Relaxed surfaces of TaRh (Pmma)

Miller indices refer to the conventional cell with roughly a = 4.6 Å, b = 2.8 Å, c = 4.8 Å. A slab's termination, or an adsorbate's site, needn't be the most stable one. Unless it was free, the lattice is the bulk crystal's, which may come from another functional.

A (111) slab (14 Rh and 14 Ta atoms), relaxed in r2SCAN:
28
Lattice="5.3931 0 0 1.471 5.4157 0 0 0 28.0666" pbc="T T F"
Rh 6.06 4.198 7.437
Ta 5.301 1.402 7.588
Ta 3.48 4.455 7.553
Rh 2.598 1.842 7.7
Rh 4.51 2.999 9.492
Ta 1.899 3.641 9.628
Ta 3.604 0.281 9.704
Rh 0.989 0.906 9.833
Rh 3.009 2.047 11.663
Ta 5.847 2.706 11.818
Ta 3.63 4.67 11.874
Rh 6.404 5.338 12.012
Rh 1.486 1.123 13.841
Ta 4.248 1.674 13.988
Ta 2.125 3.83 14.079
Rh 4.887 4.382 14.225
Rh 5.362 0.167 16.055
Ta 2.743 0.835 16.193
Ta 5.919 2.799 16.249
Rh 3.364 3.458 16.404
Rh 5.385 4.599 18.234
Ta 4.474 1.863 18.439
Ta 2.769 5.224 18.363
Rh 1.863 2.506 18.574
Rh 3.775 3.663 20.367
Ta 2.893 1.05 20.514
Ta 6.466 4.103 20.478
Rh 5.706 1.307 20.63

A (111) slab (20 Rh and 20 Ta atoms), relaxed in r2SCAN:
40
Lattice="5.3931 0 0 1.471 5.4157 0 0 0 34.5251" pbc="T T F"
Rh 6.15 4.032 7.387
Ta 5.382 1.239 7.53
Ta 3.575 4.297 7.502
Rh 2.678 1.685 7.649
Rh 4.586 2.836 9.437
Ta 3.681 0.122 9.65
Ta 1.971 3.471 9.58
Rh 1.065 0.742 9.778
Rh 3.08 1.882 11.614
Ta 5.913 2.542 11.77
Ta 3.696 4.507 11.83
Rh 6.474 5.177 11.96
Rh 1.566 0.953 13.797
Ta 4.341 1.546 13.938
Ta 2.189 3.646 14.024
Rh 4.964 4.217 14.168
Rh 0.039 0.005 15.993
Ta 2.822 0.615 16.132
Ta 6.035 2.656 16.21
Rh 3.431 3.268 16.352
Rh 5.393 4.457 18.173
Ta 2.789 5.069 18.315
Ta 4.531 1.694 18.393
Rh 1.921 2.304 18.533
Rh 3.86 3.508 20.357
Ta 1.242 4.079 20.501
Ta 3.013 0.763 20.587
Rh 0.394 1.356 20.728
Rh 2.35 2.548 22.565
Ta 5.128 3.218 22.695
Ta 2.911 5.183 22.755
Rh 4.273 0.427 22.911
Rh 0.895 1.567 24.747
Ta 3.673 2.187 24.875
Ta 1.46 4.253 24.945
Rh 4.239 4.889 25.088
Rh 4.676 0.624 26.876
Ta 1.972 1.07 26.995
Ta 5.25 3.428 27.023
Rh 2.674 3.693 27.138

A (001) slab (6 Rh and 6 Ta atoms), relaxed in r2SCAN with the first 4 atoms held:
12
Lattice="2.8166 0 0 0 4.5992 0 0 0 27.5979" pbc="T T F"
Rh 0 1.15 12.304
Ta 1.408 3.449 12.807
Ta 1.408 1.15 14.791
Rh 0 3.449 15.294
Rh 0 1.15 7.549
Ta 1.408 3.449 8.057
Ta 1.408 1.15 9.903
Rh 0 3.449 10.444
Rh 0 1.15 17.154
Ta 1.408 3.449 17.695
Ta 1.408 1.15 19.541
Rh 0 3.449 20.049

A (311) slab (16 Rh and 16 Ta atoms), relaxed in r2SCAN:
32
Lattice="5.612 0 0 1.371 8.6353 0 0 0 24.1332" pbc="T T F"
Rh 5.596 4.542 7.691
Ta 2.961 8.579 7.693
Rh 5.828 8.623 7.683
Ta 2.765 4.357 7.848
Rh 2.799 2.014 8.716
Ta 5.632 2.182 8.669
Rh 3.973 6.584 8.76
Ta 1.142 6.505 8.938
Rh 1.487 4.052 10.102
Ta 4.322 4.132 10.091
Rh 1.326 0.043 10.175
Ta 5.474 8.624 10.205
Rh 5.659 6.147 11.328
Ta 2.886 6.218 11.304
Rh 5.507 2.083 11.449
Ta 2.665 2.054 11.453
Rh 4.261 8.226 12.684
Ta 1.49 8.256 12.68
Ta 1.27 4.092 12.829
Rh 4.109 4.162 12.805
Ta 4.294 1.685 13.928
Rh 1.458 1.631 13.958
Ta 5.446 6.178 14.042
Rh 2.668 6.258 14.031
Ta 3.014 3.804 15.195
Rh 5.795 3.725 15.373
Rh 1.356 8.295 15.417
Ta 4.136 8.128 15.464
Ta 1.391 5.952 16.285
Ta 1.194 1.73 16.44
Rh 3.939 1.686 16.45
Rh 4.171 5.768 16.442

A (011) slab (12 Rh and 12 Ta atoms), relaxed in r2SCAN:
24
Lattice="4.5992 0 0 0 5.612 0 0 0 28.0767" pbc="T T F"
Rh 1.15 2.755 7.646
Ta 1.15 0.019 7.845
Rh 3.449 4.535 8.371
Ta 3.449 1.896 8.493
Rh 1.15 1.361 10.046
Ta 1.15 4.055 10.043
Ta 3.449 0.171 10.733
Rh 3.449 2.922 10.899
Rh 1.15 5.57 12.387
Ta 1.15 2.697 12.526
Ta 3.449 4.474 13.189
Rh 3.449 1.511 13.285
Rh 1.15 4.058 14.792
Ta 1.15 1.095 14.888
Ta 3.449 2.872 15.551
Rh 3.449 5.611 15.69
Rh 1.15 2.647 17.178
Ta 1.15 5.398 17.343
Ta 3.449 1.514 18.034
Rh 3.449 4.208 18.031
Ta 1.15 3.673 19.584
Rh 1.15 1.034 19.706
Ta 3.449 5.551 20.231
Rh 3.449 2.814 20.431

A (100) slab (6 Rh and 6 Ta atoms), relaxed in r2SCAN:
12
Lattice="2.8166 0 0 0 4.8539 0 0 0 26.3979" pbc="T T F"
Ta 1.408 3.379 7.409
Rh 0 0.974 7.592
Rh 0 3.332 9.665
Ta 1.408 0.921 9.783
Rh 0 1.527 12.023
Ta 1.408 3.888 12.091
Ta 1.408 0.966 14.307
Rh 0 3.327 14.375
Ta 1.408 3.933 16.615
Rh 0 1.521 16.733
Rh 0 3.88 18.806
Ta 1.408 1.475 18.989

A (113) slab (16 Rh and 16 Ta atoms), relaxed in r2SCAN:
32
Lattice="5.3931 0 0 -0.98 8.6883 0 0 0 24.7605" pbc="T T F"
Rh 3.652 8.509 7.531
Ta 1.381 4.273 7.718
Ta 2.033 0.144 8.003
Rh 4.14 4.302 7.967
Rh 2.1 6.435 8.641
Ta 5.032 1.974 8.773
Ta -0.543 6.804 9.078
Rh 2.372 2.376 9.185
Rh 0.626 4.386 10.102
Ta 2.706 8.625 10.251
Ta 3.397 4.867 10.428
Rh 1.025 0.347 10.615
Rh 4.477 2.388 11.361
Ta 1.142 6.609 11.55
Ta 1.875 2.814 11.832
Rh 3.909 7.016 11.956
Rh 2.955 0.4 12.804
Ta -0.404 4.601 12.928
Ta 0.329 0.807 13.21
Rh 2.387 5.028 13.399
Rh 0.446 7.069 14.145
Ta 3.467 2.548 14.333
Ta 3.179 7.479 14.51
Rh 0.845 3.029 14.658
Rh 4.492 5.04 15.575
Ta 2.014 0.611 15.682
Ta 1.832 5.442 15.988
Rh 4.764 0.98 16.119
Rh 2.724 3.114 16.794
Ta -0.562 7.271 16.757
Ta 0.09 3.142 17.042
Rh 2.232 7.595 17.229

A (113) slab (24 Rh and 24 Ta atoms), relaxed in r2SCAN:
48
Lattice="5.3931 0 0 -0.98 8.6883 0 0 0 30.1282" pbc="T T F"
Rh 3.738 8.561 7.492
Ta 1.454 4.338 7.664
Rh 4.212 4.365 7.92
Ta 2.121 0.197 7.976
Rh 2.186 6.487 8.613
Ta 5.125 2.04 8.714
Ta -0.468 6.836 9.02
Rh 2.469 2.439 9.128
Rh 0.728 4.435 10.058
Ta 2.827 8.679 10.202
Ta 3.493 4.906 10.397
Rh 1.124 0.402 10.546
Rh 4.568 2.435 11.306
Ta 1.212 6.676 11.481
Ta 1.969 2.853 11.799
Rh 3.992 7.077 11.92
Rh 3.036 0.449 12.748
Ta -0.271 4.612 12.894
Ta 0.399 0.873 13.143
Rh 2.485 5.049 13.27
Rh 0.552 7.087 14.066
Ta 3.593 2.595 14.281
Ta 3.338 7.556 14.523
Rh 0.973 3.047 14.679
Rh 4.42 5.088 15.449
Ta 2.055 0.579 15.605
Ta 1.8 5.541 15.848
Rh 4.841 1.048 16.062
Rh 2.908 3.087 16.858
Ta -0.399 7.263 16.985
Ta 0.271 3.523 17.234
Rh 2.357 7.687 17.38
Rh 1.401 1.058 18.208
Ta 3.424 5.282 18.329
Ta 4.181 1.459 18.647
Rh 0.825 5.7 18.822
Rh 4.269 7.733 19.582
Ta 1.9 3.23 19.731
Ta 1.586 8.145 19.927
Rh 4.665 3.701 20.07
Rh 2.925 5.696 21
Ta 0.468 1.299 21.108
Ta 0.268 6.095 21.415
Rh 3.207 1.648 21.516
Rh 1.181 3.77 22.208
Ta 3.272 7.938 22.152
Ta 3.939 3.797 22.464
Rh 0.676 8.262 22.636

A (112) slab (14 Rh and 14 Ta atoms), relaxed in r2SCAN:
28
Lattice="5.3931 0 0 -2.4511 6.8293 0 0 0 26.393" pbc="T T F"
Rh 2.019 6.692 7.779
Ta -0.697 6.629 7.975
Ta -0.164 2.216 8.37
Rh 2.541 2.196 8.677
Rh 0.591 4.534 9.056
Ta 3.291 4.821 9.36
Ta 3.715 0.208 10.183
Rh 1 0.623 10.377
Rh -0.875 2.745 10.779
Ta 1.877 3.247 11.077
Ta -0.351 5.241 11.761
Rh 2.445 5.766 12.134
Rh 2.964 1.109 12.543
Ta 0.343 1.597 12.891
Ta 3.58 3.614 13.502
Rh 0.958 4.102 13.85
Rh -0.974 6.273 14.259
Ta 1.822 6.798 14.632
Ta 2.046 1.963 15.316
Rh -0.596 2.466 15.614
Rh 2.922 4.588 16.016
Ta 0.207 5.002 16.21
Ta 0.631 0.39 17.033
Rh 3.331 0.676 17.337
Rh 1.381 3.015 17.716
Ta 4.086 2.994 18.023
Ta 2.168 5.411 18.418
Rh -0.548 5.347 18.614

A (211) slab (14 Rh and 14 Ta atoms), relaxed in r2SCAN:
28
Lattice="5.612 0 0 2.7846 6.7002 0 0 0 25.9637" pbc="T T F"
Rh 4.499 0.05 7.693
Ta 4.325 6.696 7.716
Ta 2.62 4.27 8.451
Rh 5.501 4.623 8.549
Rh 2.746 1.866 9.045
Ta 5.524 2.117 9.047
Ta 6.908 6.311 10.105
Rh 4.05 6.432 10.162
Rh 7.047 3.687 10.744
Ta 4.181 3.853 10.868
Ta 2.679 1.411 11.765
Rh 5.47 1.542 11.77
Rh 5.68 5.527 12.454
Ta 2.837 5.651 12.586
Ta 6.93 3.207 13.377
Rh 4.088 3.331 13.51
Rh 1.513 0.615 14.193
Ta 4.304 0.747 14.199
Ta 5.587 5.005 15.095
Rh 2.721 5.171 15.22
Rh 5.717 2.426 15.802
Ta 2.86 2.547 15.858
Ta 1.459 0.04 16.917
Rh 4.237 0.292 16.919
Rh 4.267 4.235 17.415
Ta 7.147 4.588 17.512
Ta 5.442 2.162 18.247
Rh 2.484 2.107 18.271

A (211) slab (14 Rh and 14 Ta atoms), relaxed in r2SCAN:
28
Lattice="5.612 0 0 2.7846 6.7002 0 0 0 25.6171" pbc="T T F"
Rh 2.601 0.797 7.637
Ta 5.352 0.961 7.633
Ta 5.948 5.1 8.176
Rh 3.074 5.217 8.245
Ta 3.971 2.78 9.034
Rh 6.778 2.852 8.974
Rh 4.249 0.18 9.818
Ta 1.446 0.285 9.941
Ta 2.617 4.487 10.732
Rh 5.462 4.723 10.702
Rh 2.84 1.955 11.446
Ta 5.563 2.129 11.499
Ta 6.95 6.358 12.459
Rh 4.104 6.482 12.524
Rh 7.077 3.762 13.093
Ta 4.231 3.885 13.158
Ta 2.834 1.414 14.118
Rh 5.556 1.588 14.171
Rh 5.72 5.52 14.915
Ta 2.952 5.756 14.885
Ta 6.951 3.258 15.676
Rh 4.148 3.363 15.799
Rh 1.618 0.691 16.643
Ta 4.426 0.763 16.583
Rh 2.496 5.026 17.373
Ta 5.233 5.143 17.441
Ta 3.045 2.582 17.984
Rh 5.795 2.746 17.98

A (113) slab (16 Rh and 16 Ta atoms), relaxed in r2SCAN:
32
Lattice="5.3931 0 0 -0.98 8.6883 0 0 0 26.1024" pbc="T T F"
Rh 4.466 0.076 7.79
Ta 1.59 0.066 8.295
Rh 1.913 6.567 8.829
Ta 4.989 2.278 9.05
Rh 2.331 2.396 9.142
Ta 4.561 6.735 9.416
Rh 0.527 4.453 10.094
Ta 3.699 0.263 10.286
Ta 3.24 4.653 10.306
Rh 0.984 0.455 10.762
Ta 1.33 6.884 11.365
Rh 4.671 2.4 11.768
Ta 2.011 2.7 11.772
Rh 3.92 7.095 11.961
Ta -0.357 4.838 12.683
Rh 3.039 0.367 12.956
Rh 2.354 5.056 13.146
Ta 0.357 0.586 13.419
Rh 0.493 7.016 14.141
Ta 3.382 2.724 14.33
Rh 0.722 3.024 14.334
Ta 3.083 7.228 14.737
Rh 4.409 4.969 15.34
Ta 2.153 0.77 15.796
Ta 1.694 5.161 15.817
Rh 4.866 0.971 16.009
Ta -0.148 7.377 16.686
Rh 3.062 3.027 16.96
Ta 0.404 3.146 17.053
Rh 2.5 7.545 17.273
Ta 3.803 5.357 17.807
Rh 0.927 5.347 18.312

A (113) slab (24 Rh and 24 Ta atoms), relaxed in r2SCAN:
48
Lattice="5.3931 0 0 -0.98 8.6883 0 0 0 31.4701" pbc="T T F"
Rh 4.402 0.162 7.789
Ta 1.529 0.138 8.299
Rh 1.859 6.627 8.829
Ta 4.949 2.37 9.044
Rh 2.286 2.474 9.179
Ta 4.498 6.801 9.402
Rh 0.482 4.53 10.133
Ta 3.652 0.343 10.268
Ta 3.201 4.724 10.336
Rh 0.922 0.541 10.754
Ta 1.257 6.956 11.346
Rh 4.614 2.501 11.759
Ta 1.953 2.767 11.827
Rh 3.849 7.17 11.948
Ta -0.415 4.921 12.742
Rh 2.941 0.462 12.913
Rh 2.292 5.148 13.149
Ta 0.236 0.648 13.388
Rh 0.434 7.105 14.126
Ta 3.432 2.851 14.391
Rh 0.742 3.099 14.358
Ta 3.064 7.31 14.703
Rh 4.418 5.063 15.436
Ta 2.201 0.849 15.655
Ta 1.721 5.294 15.815
Rh 4.897 1.081 16.034
Ta -0.122 7.521 16.767
Rh 3.18 3.044 17.112
Ta 0.49 3.292 17.079
Rh 2.508 7.726 17.344
Ta 3.686 5.495 18.082
Rh 1.63 0.995 18.321
Rh 0.981 5.681 18.557
Ta 4.337 1.222 18.728
Rh 4.487 7.662 19.522
Ta 1.969 3.376 19.643
Rh 4.701 3.642 19.711
Ta 1.685 7.876 20.124
Rh 3 5.602 20.717
Ta 0.721 1.42 21.134
Ta 0.27 5.8 21.202
Rh 3.44 1.613 21.337
Ta 3.837 8.031 22.068
Rh 1.636 3.669 22.291
Ta 4.366 3.773 22.426
Rh 1.083 8.204 22.641
Ta 2.393 6.005 23.171
Rh -0.48 5.981 23.681

A (201) slab (14 Rh and 14 Ta atoms), relaxed in r2SCAN with the first 12 atoms held:
28
Lattice="2.8166 0 0 0 10.7422 0 0 0 28.6491" pbc="T T F"
Rh 0 2.828 11.606
Ta 1.408 7.744 11.822
Ta 1.408 0.58 12.671
Rh 0 5.497 12.886
Rh 0 9.184 13.684
Ta 1.408 3.358 13.9
Ta 1.408 6.936 14.749
Rh 0 1.11 14.965
Rh 0 4.797 15.763
Ta 1.408 9.713 15.978
Ta 1.408 2.549 16.827
Rh 0 7.466 17.043
Rh 0 0.683 7.619
Ta 1.408 5.646 7.968
Ta 1.408 9.432 8.585
Rh 0 3.542 8.69
Rh 0 7.306 9.466
Ta 1.408 1.45 9.744
Ta 1.408 4.996 10.573
Rh 0 9.893 10.826
Rh 0 0.4 17.823
Ta 1.408 5.297 18.076
Ta 1.408 8.844 18.905
Rh 0 2.987 19.183
Rh 0 6.752 19.959
Ta 1.408 0.862 20.064
Ta 1.408 4.648 20.681
Rh 0 9.61 21.03
